Relaxed surfaces of Fe2RhBO6 (P21/c)

Miller indices refer to the conventional cell with roughly a = 8.6 Å, b = 4.5 Å, c = 10.1 Å, beta = 90.1°. A slab's termination, or an adsorbate's site, needn't be the most stable one. Unless it was free, the lattice is the bulk crystal's, which may come from another functional.

A (001) slab with OH added as an adsorbate (B16Fe32HO97Rh16, net moment 1 μB), relaxed in r2SCAN+U with the first 56 atoms held:
162
Lattice="8.968 0 0 0 17.1207 0 0 0 23.8084" pbc="T T F"
O 5.535 13.553 5.95
O 1.052 4.993 5.95
O 5.536 4.993 5.95
O 1.197 7.989 5.966
O 5.69 7.989 5.965
O 1.053 13.553 5.95
O 1.203 16.549 5.966
O 5.684 16.549 5.966
O 1.217 2.214 6.509
O 5.702 2.214 6.509
O 1.219 10.775 6.509
O 5.7 10.774 6.508
Fe 1.92 6.439 6.582
Fe 6.408 6.436 6.582
Fe 1.923 14.998 6.583
Fe 6.405 14.998 6.582
Fe 0.165 0.551 6.892
Fe 4.648 0.553 6.893
Fe 0.162 9.114 6.894
Fe 4.65 9.11 6.892
Rh 0.03 3.765 6.981
Rh 4.513 3.765 6.981
Rh 0.03 12.326 6.981
Rh 4.513 12.325 6.981
O 3.433 5.363 7.687
O 7.917 5.364 7.688
O 3.433 13.924 7.688
O 7.917 13.924 7.686
B 1.881 2.178 7.811
O 3.306 2.18 7.842
B 6.365 2.179 7.812
O 7.79 2.181 7.844
O 3.511 7.725 7.798
O 7.996 7.726 7.803
B 1.881 10.739 7.812
O 3.306 10.741 7.845
B 6.364 10.738 7.811
O 7.79 10.739 7.841
O 3.512 16.286 7.802
O 7.996 16.286 7.8
O 1.049 6.493 8.422
B 4.091 6.512 8.412
O 5.533 6.493 8.421
B 8.575 6.513 8.414
O 1.049 15.053 8.422
B 4.091 15.073 8.414
O 5.533 15.054 8.422
B 8.575 15.073 8.413
O 1.249 1.009 8.532
O 5.733 1.01 8.533
O 1.249 9.57 8.533
O 5.733 9.569 8.532
O 5.649 11.932 8.55
O 1.165 3.372 8.55
O 5.649 3.372 8.55
O 1.164 11.933 8.551
Rh 2.199 4.962 9.301
Rh 6.683 4.963 9.303
Fe 6.716 8.082 9.349
Rh 2.198 13.52 9.304
Rh 6.684 13.52 9.296
Fe 6.719 16.646 9.35
Fe 2.234 8.089 9.369
Fe 2.23 16.643 9.352
Fe 4.311 2.188 9.762
Fe 8.797 2.192 9.761
O 3.491 6.45 9.806
O 7.978 6.45 9.809
Fe 4.305 10.749 9.756
Fe 8.806 10.743 9.764
O 3.491 15.011 9.808
O 7.974 15.01 9.806
O 3.3 3.671 10.3
O 7.784 3.673 10.302
O 3.3 12.233 10.305
O 7.791 12.233 10.295
O 3.295 0.741 10.377
O 7.784 0.743 10.373
O 3.298 9.306 10.379
O 7.782 9.304 10.365
O 5.669 7.815 10.936
O 1.184 16.368 10.943
O 5.668 16.378 10.937
O 1.18 4.889 11.011
O 5.664 4.89 11.013
O 1.194 7.83 10.954
O 1.178 13.45 11.012
O 5.664 13.452 11.001
O 0.989 2.108 11.504
O 5.475 2.111 11.505
Fe 4.647 6.376 11.545
O 0.986 10.669 11.508
O 5.457 10.678 11.477
Fe 0.161 14.923 11.548
Fe 4.647 14.934 11.53
Fe 0.18 6.386 11.554
Fe 6.732 9.046 11.946
Fe 2.241 0.474 11.958
Fe 6.736 0.477 11.956
Rh 2.283 3.598 12.009
Rh 6.767 3.602 12.011
Fe 2.271 9.062 11.994
Rh 2.27 12.15 12.019
Rh 6.76 12.158 11.991
O 3.32 5.184 12.76
O 7.803 5.194 12.762
O 3.243 7.545 12.775
O 7.715 7.561 12.783
O 3.307 13.733 12.764
O 7.801 13.739 12.763
O 3.227 16.101 12.785
O 7.705 16.1 12.778
B 0.388 2.046 12.897
B 4.874 2.049 12.896
O 3.433 2.064 12.889
O 7.915 2.067 12.889
B 0.389 10.615 12.91
O 3.4 10.629 12.901
B 4.824 10.614 12.867
O 7.909 10.625 12.881
O 0.963 0.83 13.509
O 5.452 0.829 13.506
O 1.179 6.382 13.464
B 2.604 6.385 13.5
O 5.664 6.385 13.475
B 7.091 6.388 13.499
O 0.963 9.4 13.53
O 5.464 9.424 13.486
O 1.185 14.925 13.505
B 2.603 14.936 13.504
O 5.647 14.902 13.454
B 7.078 14.928 13.498
O 1.047 3.195 13.623
O 5.534 3.192 13.627
O 1.035 11.771 13.61
O 5.505 11.778 13.573
Rh 4.451 4.794 14.332
Rh 8.942 4.802 14.329
Rh 4.449 13.323 14.336
Rh 8.903 13.331 14.345
Fe 4.364 7.99 14.403
Fe 8.792 8.028 14.427
Fe 4.322 16.589 14.408
Fe 8.791 16.56 14.42
Fe 2.55 2.125 14.725
Fe 7.05 2.132 14.732
Fe 6.963 10.653 14.687
O 3.262 6.344 14.8
O 7.757 6.354 14.803
O 3.31 14.89 14.801
O 7.727 14.904 14.803
Fe 2.386 10.627 15.02
O 3.264 0.563 15.337
O 7.758 0.572 15.341
O 3.431 9.154 15.346
O 3.544 12.139 15.348
O 7.737 12.158 15.29
O 3.428 3.562 15.356
O 7.92 3.575 15.363
O 7.745 9.147 15.359
H 0.306 10.494 16.383
O 1.209 10.828 16.382

A (001) slab with OH added as an adsorbate (B16Fe32HO97Rh16, net moment 1 μB), relaxed in r2SCAN+U with the first 56 atoms held:
162
Lattice="8.968 0 0 0 17.1207 0 0 0 23.8084" pbc="T T F"
O 5.535 13.553 5.95
O 1.052 4.993 5.95
O 5.536 4.993 5.95
O 1.197 7.989 5.966
O 5.69 7.989 5.965
O 1.053 13.553 5.95
O 1.203 16.549 5.966
O 5.684 16.549 5.966
O 1.217 2.214 6.509
O 5.702 2.214 6.509
O 1.219 10.775 6.509
O 5.7 10.774 6.508
Fe 1.92 6.439 6.582
Fe 6.408 6.436 6.582
Fe 1.923 14.998 6.583
Fe 6.405 14.998 6.582
Fe 0.165 0.551 6.892
Fe 4.648 0.553 6.893
Fe 0.162 9.114 6.894
Fe 4.65 9.11 6.892
Rh 0.03 3.765 6.981
Rh 4.513 3.765 6.981
Rh 0.03 12.326 6.981
Rh 4.513 12.325 6.981
O 3.433 5.363 7.687
O 7.917 5.364 7.688
O 3.433 13.924 7.688
O 7.917 13.924 7.686
B 1.881 2.178 7.811
O 3.306 2.18 7.842
B 6.365 2.179 7.812
O 7.79 2.181 7.844
O 3.511 7.725 7.798
O 7.996 7.726 7.803
B 1.881 10.739 7.812
O 3.306 10.741 7.845
B 6.364 10.738 7.811
O 7.79 10.739 7.841
O 3.512 16.286 7.802
O 7.996 16.286 7.8
O 1.049 6.493 8.422
B 4.091 6.512 8.412
O 5.533 6.493 8.421
B 8.575 6.513 8.414
O 1.049 15.053 8.422
B 4.091 15.073 8.414
O 5.533 15.054 8.422
B 8.575 15.073 8.413
O 1.249 1.009 8.532
O 5.733 1.01 8.533
O 1.249 9.57 8.533
O 5.733 9.569 8.532
O 5.649 11.932 8.55
O 1.165 3.372 8.55
O 5.649 3.372 8.55
O 1.164 11.933 8.551
Rh 2.199 4.961 9.302
Rh 6.686 4.964 9.306
Fe 6.718 8.08 9.35
Rh 2.197 13.519 9.303
Rh 6.682 13.521 9.297
Fe 2.235 8.088 9.365
Fe 2.23 16.644 9.351
Fe 6.718 16.647 9.351
Fe 4.315 2.189 9.762
Fe 8.797 2.194 9.763
O 3.493 6.449 9.807
O 7.98 6.45 9.81
Fe 4.302 10.746 9.754
Fe 8.803 10.743 9.763
O 3.49 15.011 9.807
O 7.973 15.011 9.806
O 3.305 3.672 10.299
O 7.785 3.674 10.306
O 3.298 12.234 10.302
O 7.784 12.234 10.302
O 3.297 0.741 10.376
O 7.784 0.743 10.375
O 3.296 9.304 10.38
O 7.783 9.307 10.363
O 1.195 7.822 10.946
O 5.676 7.81 10.935
O 1.182 16.369 10.941
O 5.667 16.377 10.938
O 1.183 4.883 11.012
O 5.671 4.891 11.019
O 1.175 13.447 11.009
O 5.659 13.458 11.002
O 0.992 2.108 11.505
O 5.48 2.112 11.508
Fe 4.649 6.375 11.541
O 0.983 10.668 11.5
O 5.448 10.696 11.467
Fe 0.159 14.924 11.544
Fe 4.64 14.938 11.531
Fe 0.192 6.384 11.574
Fe 2.242 0.475 11.956
Fe 6.735 0.477 11.958
Rh 2.292 3.596 12.01
Rh 6.773 3.602 12.018
Fe 2.264 9.042 11.993
Fe 6.746 9.034 11.951
Rh 2.268 12.144 12.015
Rh 6.75 12.162 11.995
O 3.344 5.174 12.761
O 7.813 5.192 12.777
O 3.257 7.539 12.775
O 7.735 7.56 12.791
B 4.817 10.597 12.848
O 3.3 13.727 12.76
O 7.794 13.737 12.761
O 3.227 16.093 12.777
O 7.694 16.097 12.786
B 0.393 2.045 12.899
B 4.879 2.041 12.899
O 3.438 2.06 12.891
O 7.92 2.066 12.893
B 0.384 10.608 12.899
O 3.39 10.621 12.898
O 7.903 10.634 12.877
O 5.449 9.408 13.427
O 0.965 0.826 13.509
O 5.45 0.818 13.501
O 1.201 6.359 13.45
B 2.619 6.377 13.499
O 5.688 6.389 13.499
B 7.119 6.396 13.514
O 0.936 9.377 13.499
O 1.173 14.927 13.481
B 2.593 14.933 13.494
O 5.64 14.894 13.478
B 7.074 14.922 13.508
O 1.057 3.19 13.625
O 5.542 3.182 13.635
O 1.043 11.758 13.606
O 5.492 11.767 13.595
Rh 4.463 4.789 14.34
Rh 8.967 4.807 14.334
Rh 4.416 13.308 14.34
Rh 8.927 13.331 14.325
Fe 4.423 7.964 14.395
Fe 4.322 16.574 14.404
Fe 8.785 16.563 14.42
Fe 8.753 8.094 14.5
Fe 2.557 2.118 14.726
Fe 7.061 2.143 14.74
Fe 6.946 10.687 14.679
O 3.278 6.342 14.8
O 7.798 6.363 14.814
O 3.28 14.883 14.796
O 7.738 14.892 14.806
Fe 2.426 10.554 14.997
O 3.269 0.552 15.334
O 7.757 0.573 15.345
O 7.516 9.095 15.308
O 7.879 12.094 15.34
O 3.431 12.162 15.343
O 3.432 3.557 15.357
O 7.933 3.582 15.366
O 3.556 9.173 15.352
O 1.112 10.265 16.235
H 0.352 10.865 16.234

A (001) slab with OH added as an adsorbate (B16Fe32HO97Rh16, net moment 0.5 μB), relaxed in r2SCAN+U with the first 56 atoms held:
162
Lattice="8.968 0 0 0 17.1207 0 0 0 23.8084" pbc="T T F"
O 5.535 13.553 5.95
O 1.052 4.993 5.95
O 5.536 4.993 5.95
O 1.197 7.989 5.966
O 5.69 7.989 5.965
O 1.053 13.553 5.95
O 1.203 16.549 5.966
O 5.684 16.549 5.966
O 1.217 2.214 6.509
O 5.702 2.214 6.509
O 1.219 10.775 6.509
O 5.7 10.774 6.508
Fe 1.92 6.439 6.582
Fe 6.408 6.436 6.582
Fe 1.923 14.998 6.583
Fe 6.405 14.998 6.582
Fe 0.165 0.551 6.892
Fe 4.648 0.553 6.893
Fe 0.162 9.114 6.894
Fe 4.65 9.11 6.892
Rh 0.03 3.765 6.981
Rh 4.513 3.765 6.981
Rh 0.03 12.326 6.981
Rh 4.513 12.325 6.981
O 3.433 5.363 7.687
O 7.917 5.364 7.688
O 3.433 13.924 7.688
O 7.917 13.924 7.686
B 1.881 2.178 7.811
O 3.306 2.18 7.842
B 6.365 2.179 7.812
O 7.79 2.181 7.844
O 3.511 7.725 7.798
O 7.996 7.726 7.803
B 1.881 10.739 7.812
O 3.306 10.741 7.845
B 6.364 10.738 7.811
O 7.79 10.739 7.841
O 3.512 16.286 7.802
O 7.996 16.286 7.8
O 1.049 6.493 8.422
B 4.091 6.512 8.412
O 5.533 6.493 8.421
B 8.575 6.513 8.414
O 1.049 15.053 8.422
B 4.091 15.073 8.414
O 5.533 15.054 8.422
B 8.575 15.073 8.413
O 1.249 1.009 8.532
O 5.733 1.01 8.533
O 1.249 9.57 8.533
O 5.733 9.569 8.532
O 5.649 11.932 8.55
O 1.165 3.372 8.55
O 5.649 3.372 8.55
O 1.164 11.933 8.551
Rh 2.201 4.96 9.305
Rh 6.691 4.966 9.313
Rh 2.194 13.521 9.302
Rh 6.677 13.524 9.299
Fe 2.232 8.085 9.351
Fe 6.722 8.08 9.352
Fe 2.23 16.645 9.354
Fe 6.719 16.647 9.356
Fe 4.323 2.187 9.768
Fe 8.8 2.197 9.771
O 3.497 6.446 9.806
O 7.985 6.447 9.81
Fe 4.3 10.746 9.75
Fe 8.792 10.75 9.756
O 3.488 15.012 9.808
O 7.971 15.012 9.806
O 3.314 3.674 10.298
O 7.794 3.681 10.317
O 3.289 12.233 10.3
O 7.77 12.236 10.311
O 3.3 0.742 10.379
O 7.785 0.745 10.38
O 3.299 9.295 10.364
O 7.787 9.305 10.356
O 1.2 7.807 10.93
O 5.693 7.8 10.937
O 1.18 16.372 10.944
O 5.666 16.373 10.944
O 1.194 4.882 11.019
O 5.691 4.898 11.035
O 1.168 13.451 11.004
O 5.65 13.468 11.003
O 5.428 10.71 11.446
O 1.004 2.118 11.513
O 5.498 2.124 11.517
Fe 4.656 6.378 11.531
O 0.968 10.678 11.461
Fe 0.151 14.924 11.549
Fe 4.632 14.936 11.545
Fe 0.207 6.391 11.612
Fe 2.246 0.472 11.959
Fe 6.735 0.473 11.963
Rh 2.314 3.601 12.015
Rh 6.794 3.61 12.039
Fe 2.265 9.017 11.968
Fe 6.785 9.006 11.964
Rh 2.249 12.138 12.004
Rh 6.725 12.162 11.996
O 3.403 5.158 12.765
O 7.844 5.199 12.824
O 3.289 7.526 12.767
O 7.787 7.572 12.812
B 4.801 10.573 12.816
O 3.281 13.719 12.758
O 7.772 13.735 12.77
O 3.219 16.083 12.784
O 7.676 16.093 12.801
B 4.896 2.033 12.909
B 0.41 2.052 12.906
O 3.455 2.062 12.895
O 7.937 2.076 12.906
B 0.365 10.604 12.855
O 3.365 10.59 12.879
O 7.882 10.626 12.861
O 1.258 6.308 13.428
O 0.929 9.371 13.419
O 5.432 9.38 13.356
O 0.977 0.827 13.513
O 5.452 0.801 13.495
B 2.663 6.362 13.495
O 1.15 14.925 13.466
B 2.57 14.921 13.492
O 5.621 14.88 13.519
B 7.056 14.913 13.529
O 1.079 3.194 13.636
O 5.752 6.412 13.569
B 7.192 6.448 13.563
O 1.012 11.739 13.591
O 5.445 11.739 13.595
O 5.569 3.168 13.658
Rh 8.915 13.316 14.323
Rh 0.057 4.832 14.356
Rh 4.504 4.784 14.359
Fe 4.509 7.939 14.381
Rh 4.33 13.258 14.358
Fe 4.331 16.536 14.403
Fe 8.781 16.559 14.417
Fe 2.586 2.106 14.727
Fe 8.784 8.251 14.72
Fe 6.902 10.718 14.665
Fe 7.099 2.17 14.751
O 3.321 6.343 14.799
O 3.231 14.858 14.803
O 7.739 14.89 14.819
O 7.908 6.421 14.852
Fe 2.428 10.407 14.888
O 3.297 0.539 15.333
O 7.303 9.091 15.328
O 3.674 9.182 15.342
O 3.289 12.053 15.316
O 7.882 12.083 15.338
O 7.782 0.595 15.352
O 3.45 3.555 15.358
O 7.955 3.622 15.377
O 1.014 9.371 15.913
H 0.487 9.78 16.607

A (001) slab with OH added as an adsorbate (B16Fe32HO97Rh16, net moment 0.7 μB), relaxed in r2SCAN+U with the first 56 atoms held:
162
Lattice="8.968 0 0 0 17.1207 0 0 0 23.8084" pbc="T T F"
O 5.535 13.553 5.95
O 1.052 4.993 5.95
O 5.536 4.993 5.95
O 1.197 7.989 5.966
O 5.69 7.989 5.965
O 1.053 13.553 5.95
O 1.203 16.549 5.966
O 5.684 16.549 5.966
O 1.217 2.214 6.509
O 5.702 2.214 6.509
O 1.219 10.775 6.509
O 5.7 10.774 6.508
Fe 1.92 6.439 6.582
Fe 6.408 6.436 6.582
Fe 1.923 14.998 6.583
Fe 6.405 14.998 6.582
Fe 0.165 0.551 6.892
Fe 4.648 0.553 6.893
Fe 0.162 9.114 6.894
Fe 4.65 9.11 6.892
Rh 0.03 3.765 6.981
Rh 4.513 3.765 6.981
Rh 0.03 12.326 6.981
Rh 4.513 12.325 6.981
O 3.433 5.363 7.687
O 7.917 5.364 7.688
O 3.433 13.924 7.688
O 7.917 13.924 7.686
B 1.881 2.178 7.811
O 3.306 2.18 7.842
B 6.365 2.179 7.812
O 7.79 2.181 7.844
O 3.511 7.725 7.798
O 7.996 7.726 7.803
B 1.881 10.739 7.812
O 3.306 10.741 7.845
B 6.364 10.738 7.811
O 7.79 10.739 7.841
O 3.512 16.286 7.802
O 7.996 16.286 7.8
O 1.049 6.493 8.422
B 4.091 6.512 8.412
O 5.533 6.493 8.421
B 8.575 6.513 8.414
O 1.049 15.053 8.422
B 4.091 15.073 8.414
O 5.533 15.054 8.422
B 8.575 15.073 8.413
O 1.249 1.009 8.532
O 5.733 1.01 8.533
O 1.249 9.57 8.533
O 5.733 9.569 8.532
O 5.649 11.932 8.55
O 1.165 3.372 8.55
O 5.649 3.372 8.55
O 1.164 11.933 8.551
Rh 2.201 4.96 9.306
Rh 6.691 4.966 9.313
Rh 2.196 13.52 9.302
Rh 6.677 13.524 9.298
Fe 2.231 8.085 9.35
Fe 6.721 8.08 9.351
Fe 2.23 16.645 9.354
Fe 6.719 16.647 9.355
Fe 4.3 10.744 9.75
Fe 4.322 2.188 9.768
Fe 8.8 2.196 9.771
O 3.497 6.446 9.807
O 7.985 6.447 9.81
Fe 8.792 10.752 9.753
O 3.487 15.012 9.808
O 7.971 15.012 9.806
O 3.315 3.676 10.3
O 7.793 3.679 10.317
O 3.292 12.232 10.299
O 7.769 12.238 10.31
O 3.3 0.742 10.38
O 7.785 0.745 10.38
O 3.297 9.295 10.366
O 7.791 9.303 10.352
O 1.2 7.806 10.933
O 5.695 7.8 10.938
O 1.18 16.371 10.944
O 5.665 16.373 10.943
O 1.196 4.884 11.021
O 5.689 4.898 11.036
O 1.172 13.449 11.006
O 5.648 13.469 11
O 5.429 10.708 11.444
O 1.006 2.118 11.513
O 5.495 2.123 11.517
Fe 4.654 6.379 11.529
O 0.97 10.682 11.456
Fe 0.152 14.924 11.547
Fe 4.632 14.937 11.546
Fe 0.205 6.389 11.609
Fe 2.247 0.471 11.961
Fe 6.733 0.474 11.962
Rh 2.314 3.602 12.017
Rh 6.792 3.608 12.038
Fe 2.255 9.022 11.965
Fe 6.801 8.999 11.963
Rh 2.252 12.139 12.004
Rh 6.722 12.163 11.993
O 3.397 5.17 12.771
O 7.845 5.19 12.821
O 3.287 7.543 12.784
O 7.797 7.556 12.8
B 4.814 10.568 12.815
O 3.284 13.718 12.757
O 7.767 13.738 12.765
O 3.218 16.082 12.786
O 7.677 16.095 12.799
B 0.411 2.049 12.907
B 4.894 2.033 12.909
O 3.453 2.062 12.896
O 7.937 2.075 12.905
B 0.362 10.62 12.852
O 3.374 10.576 12.888
O 7.879 10.635 12.851
O 1.254 6.323 13.443
O 0.926 9.401 13.43
O 5.453 9.374 13.35
O 0.975 0.823 13.512
O 5.451 0.803 13.497
B 2.661 6.376 13.505
O 1.15 14.92 13.464
B 2.572 14.917 13.494
O 5.62 14.884 13.519
B 7.053 14.918 13.528
O 1.082 3.189 13.638
O 5.754 6.409 13.563
B 7.195 6.437 13.556
O 5.45 11.731 13.595
O 1.005 11.758 13.579
O 5.565 3.171 13.657
Rh 8.91 13.318 14.313
Rh 0.055 4.821 14.356
Rh 4.501 4.786 14.361
Fe 4.542 7.928 14.379
Rh 4.33 13.248 14.356
Fe 4.331 16.531 14.405
Fe 8.78 16.56 14.417
Fe 2.589 2.105 14.729
Fe 7.094 2.164 14.75
Fe 8.837 8.196 14.708
Fe 6.918 10.699 14.665
O 3.323 6.355 14.809
O 7.9 6.406 14.848
O 3.23 14.851 14.804
O 7.739 14.891 14.816
Fe 2.507 10.349 14.872
O 3.299 0.538 15.333
O 7.382 9.088 15.294
O 3.288 12.031 15.308
O 7.864 12.1 15.312
O 7.778 0.59 15.353
O 3.447 3.559 15.363
O 7.957 3.61 15.379
O 3.813 9.2 15.401
O 1.204 9.127 15.875
H 1.677 8.672 16.579

A (001) slab with OH added as an adsorbate (B16Fe32HO97Rh16, net moment 3 μB), relaxed in r2SCAN+U with the first 56 atoms held:
162
Lattice="8.968 0 0 0 17.1207 0 0 0 23.8084" pbc="T T F"
O 5.535 13.553 5.95
O 1.052 4.993 5.95
O 5.536 4.993 5.95
O 1.197 7.989 5.966
O 5.69 7.989 5.965
O 1.053 13.553 5.95
O 1.203 16.549 5.966
O 5.684 16.549 5.966
O 1.217 2.214 6.509
O 5.702 2.214 6.509
O 1.219 10.775 6.509
O 5.7 10.774 6.508
Fe 1.92 6.439 6.582
Fe 6.408 6.436 6.582
Fe 1.923 14.998 6.583
Fe 6.405 14.998 6.582
Fe 0.165 0.551 6.892
Fe 4.648 0.553 6.893
Fe 0.162 9.114 6.894
Fe 4.65 9.11 6.892
Rh 0.03 3.765 6.981
Rh 4.513 3.765 6.981
Rh 0.03 12.326 6.981
Rh 4.513 12.325 6.981
O 3.433 5.363 7.687
O 7.917 5.364 7.688
O 3.433 13.924 7.688
O 7.917 13.924 7.686
B 1.881 2.178 7.811
O 3.306 2.18 7.842
B 6.365 2.179 7.812
O 7.79 2.181 7.844
O 3.511 7.725 7.798
O 7.996 7.726 7.803
B 1.881 10.739 7.812
O 3.306 10.741 7.845
B 6.364 10.738 7.811
O 7.79 10.739 7.841
O 3.512 16.286 7.802
O 7.996 16.286 7.8
O 1.049 6.493 8.422
B 4.091 6.512 8.412
O 5.533 6.493 8.421
B 8.575 6.513 8.414
O 1.049 15.053 8.422
B 4.091 15.073 8.414
O 5.533 15.054 8.422
B 8.575 15.073 8.413
O 1.249 1.009 8.532
O 5.733 1.01 8.533
O 1.249 9.57 8.533
O 5.733 9.569 8.532
O 5.649 11.932 8.55
O 1.165 3.372 8.55
O 5.649 3.372 8.55
O 1.164 11.933 8.551
Rh 2.198 4.962 9.302
Rh 6.683 4.962 9.302
Rh 2.199 13.52 9.302
Rh 6.683 13.522 9.3
Fe 2.235 8.089 9.361
Fe 6.715 8.083 9.35
Fe 2.231 16.643 9.352
Fe 6.72 16.646 9.351
Fe 4.312 2.188 9.763
Fe 8.798 2.19 9.761
O 7.976 6.45 9.808
O 3.491 6.45 9.806
Fe 4.308 10.75 9.76
Fe 8.799 10.748 9.761
O 3.491 15.011 9.807
O 7.975 15.01 9.807
O 3.3 3.672 10.301
O 7.784 3.673 10.301
O 3.303 12.235 10.3
O 7.782 12.231 10.302
O 3.295 0.743 10.374
O 7.784 0.744 10.374
O 3.295 9.309 10.381
O 7.778 9.307 10.368
O 1.189 7.821 10.942
O 5.667 7.816 10.936
O 1.185 16.369 10.941
O 5.671 16.379 10.938
O 1.179 4.888 11.011
O 5.663 4.887 11.01
O 1.179 13.443 11.007
O 5.663 13.454 11.008
O 0.99 2.109 11.504
O 5.475 2.11 11.503
Fe 0.172 6.378 11.547
Fe 4.648 6.372 11.542
O 0.987 10.671 11.494
O 5.445 10.674 11.504
Fe 4.65 14.938 11.539
Fe 0.168 14.924 11.551
Fe 2.246 0.474 11.958
Fe 6.739 0.475 11.96
Rh 2.281 3.598 12.01
Rh 6.766 3.6 12.009
Fe 6.731 9.043 11.95
Fe 2.254 9.05 11.977
Rh 2.274 12.152 12.012
Rh 6.756 12.157 12.004
O 3.316 5.186 12.763
O 7.801 5.19 12.759
O 3.237 7.546 12.767
O 7.711 7.554 12.777
O 3.314 13.74 12.751
O 7.804 13.738 12.766
O 3.235 16.105 12.776
O 7.718 16.103 12.779
B 0.389 2.046 12.897
B 4.874 2.048 12.895
O 3.433 2.065 12.888
O 7.916 2.066 12.888
B 0.384 10.603 12.89
O 3.407 10.629 12.947
B 4.845 10.608 12.903
O 7.907 10.627 12.878
O 0.969 0.832 13.509
O 5.456 0.834 13.508
O 1.176 6.383 13.469
B 2.603 6.384 13.498
O 5.659 6.382 13.465
B 7.085 6.385 13.495
O 0.942 9.378 13.485
O 5.472 9.407 13.507
O 1.185 14.926 13.482
B 2.607 14.936 13.496
O 5.662 14.923 13.474
B 7.089 14.934 13.505
O 1.047 3.195 13.624
O 5.531 3.197 13.623
O 1.041 11.758 13.602
O 5.517 11.761 13.609
Rh 4.452 4.797 14.331
Rh 8.934 4.796 14.329
Rh 4.445 13.318 14.324
Rh 8.926 13.334 14.34
Fe 4.342 8 14.392
Fe 8.811 8.003 14.412
Fe 4.327 16.573 14.41
Fe 8.803 16.562 14.421
Fe 2.558 2.121 14.727
Fe 7.044 2.123 14.729
Fe 7.015 10.656 14.712
O 7.745 6.35 14.799
O 3.266 6.356 14.8
Fe 2.472 10.668 14.824
O 3.29 14.895 14.793
O 7.753 14.904 14.805
O 3.277 0.563 15.334
O 7.763 0.57 15.34
O 3.358 9.195 15.287
O 3.42 12.209 15.327
O 7.788 12.158 15.311
O 3.429 3.566 15.357
O 7.911 3.57 15.359
O 7.82 9.155 15.367
H 0.589 10.349 16.131
O 1.405 10.86 16.249
